Relaxed point defects in Ba4Zn3Si20 (Pm-3n)

Each is one defect in a periodic cell, named by the atoms that it adds and removes. Nearby atoms may have rearranged, and its site needn't be the most stable one. Unless it was free, the lattice is the bulk crystal's, which may come from another functional.

One Ba vacancy (Ba7Si40Zn6), relaxed in r2SCAN:
53
Lattice="10.4216 0 0 0 10.4216 0 0 0 10.4216" pbc="T T T"
Si 3.162 1.217 0
Si 7.259 1.217 0
Zn 5.211 2.576 0
Ba 2.586 5.211 0
Ba 7.836 5.211 0
Zn 5.211 7.846 0
Si 3.162 9.205 0
Si 7.259 9.205 0
Si 0 3.162 1.217
Si 0 7.259 1.217
Si 1.888 1.888 1.888
Si 8.534 1.888 1.888
Si 1.888 8.534 1.888
Si 8.534 8.534 1.888
Si 5.211 3.981 2.029
Si 5.211 6.441 2.029
Ba 5.211 0 2.586
Zn 0 5.211 2.576
Si 1.217 0 3.162
Si 9.205 0 3.162
Si 3.273 3.273 3.273
Si 7.148 3.273 3.273
Si 3.273 7.148 3.273
Si 7.148 7.148 3.273
Si 2.029 5.211 3.981
Si 8.393 5.211 3.981
Zn 2.576 0 5.211
Zn 7.846 0 5.211
Si 3.981 2.029 5.211
Si 6.441 2.029 5.211
Ba 0 2.586 5.211
Ba 5.211 5.211 5.211
Ba 0 7.836 5.211
Si 3.981 8.393 5.211
Si 6.441 8.393 5.211
Si 2.029 5.211 6.441
Si 8.393 5.211 6.441
Si 3.273 3.273 7.148
Si 7.148 3.273 7.148
Si 3.273 7.148 7.148
Si 7.148 7.148 7.148
Si 1.217 0 7.259
Si 9.205 0 7.259
Ba 5.211 0 7.836
Zn 0 5.211 7.846
Si 5.211 3.981 8.393
Si 5.211 6.441 8.393
Si 1.888 1.888 8.534
Si 8.534 1.888 8.534
Si 1.888 8.534 8.534
Si 8.534 8.534 8.534
Si 0 3.162 9.205
Si 0 7.259 9.205

One Zn vacancy (Ba8Si40Zn5), relaxed in r2SCAN:
53
Lattice="10.4216 0 0 0 10.4216 0 0 0 10.4216" pbc="T T T"
Ba 10.402 0 0
Si 3.167 1.22 0
Si 7.207 1.217 0
Zn 5.192 2.601 0
Ba 2.605 5.211 0
Ba 7.816 5.211 0
Zn 5.192 7.82 0
Si 3.167 9.202 0
Si 7.207 9.205 0
Si 0.003 3.177 1.227
Si 0.003 7.245 1.227
Si 1.905 1.888 1.944
Si 8.485 1.929 1.902
Si 1.905 8.534 1.944
Si 8.485 8.493 1.902
Si 5.208 3.984 2.034
Si 5.208 6.438 2.034
Zn 0.019 5.211 2.61
Ba 5.074 0 2.728
Si 9.18 0 3.146
Si 1.185 0 3.21
Si 3.306 3.267 3.323
Si 7.147 3.309 3.282
Si 7.147 7.112 3.282
Si 3.306 7.155 3.323
Si 2.044 5.211 3.991
Si 8.425 5.211 3.994
Zn 7.816 0 5.211
Si 4.026 2 5.211
Si 6.453 2.065 5.211
Ba 0.137 2.483 5.211
Ba 5.231 5.211 5.211
Ba 0.137 7.939 5.211
Si 4.026 8.421 5.211
Si 6.453 8.357 5.211
Si 2.044 5.211 6.431
Si 8.425 5.211 6.428
Si 3.306 3.267 7.099
Si 7.147 3.309 7.139
Si 7.147 7.112 7.139
Si 3.306 7.155 7.099
Si 1.185 0 7.211
Si 9.18 0 7.276
Ba 5.074 0 7.694
Zn 0.019 5.211 7.812
Si 5.208 3.984 8.387
Si 5.208 6.438 8.387
Si 1.905 1.888 8.478
Si 8.485 1.929 8.52
Si 1.905 8.534 8.478
Si 8.485 8.493 8.52
Si 0.003 3.177 9.195
Si 0.003 7.245 9.195

One Si vacancy (Ba8Si39Zn6), relaxed in r2SCAN:
53
Lattice="10.4216 0 0 0 10.4216 0 0 0 10.4216" pbc="T T T"
Si 3.183 1.231 0.004
Si 7.239 1.231 0.004
Zn 5.211 7.819 0
Ba 0 0.208 0.061
Ba 2.412 4.873 0.074
Ba 8.01 4.873 0.074
Si 0 7.227 1.181
Si 1.91 8.493 1.9
Si 8.512 8.493 1.9
Si 2.042 1.878 1.96
Si 8.379 1.878 1.96
Si 5.211 4.002 2.017
Si 5.211 6.427 1.993
Ba 5.211 0.09 2.588
Zn 0 5.396 2.806
Si 1.246 0.008 3.165
Si 9.175 0.008 3.165
Si 3.341 3.239 3.314
Si 7.081 3.239 3.314
Si 3.3 7.127 3.261
Si 7.121 7.127 3.261
Si 2.087 5.198 3.988
Si 8.335 5.198 3.988
Zn 2.604 0.002 5.218
Zn 7.818 0.002 5.218
Ba 0 2.612 5.248
Ba 5.211 5.215 5.2
Si 3.988 8.393 5.191
Si 6.433 8.393 5.191
Si 3.993 2.03 5.269
Si 6.429 2.03 5.269
Ba 0 7.909 5.268
Si 2.06 5.244 6.415
Si 8.362 5.244 6.415
Si 3.302 3.32 7.147
Si 7.12 3.32 7.147
Si 3.306 7.155 7.13
Si 7.115 7.155 7.13
Si 1.223 10.402 7.254
Si 9.199 10.402 7.254
Zn 0 5.258 7.693
Ba 5.211 10.405 7.844
Si 1.901 1.925 8.444
Si 8.52 1.925 8.444
Si 5.211 4.035 8.403
Si 5.211 6.454 8.41
Si 1.917 8.502 8.518
Si 8.505 8.502 8.518
Si 0 3.202 8.899
Si 0 7.235 9.172
Zn 5.211 2.616 10.4
Si 3.176 9.212 10.42
Si 7.245 9.212 10.42
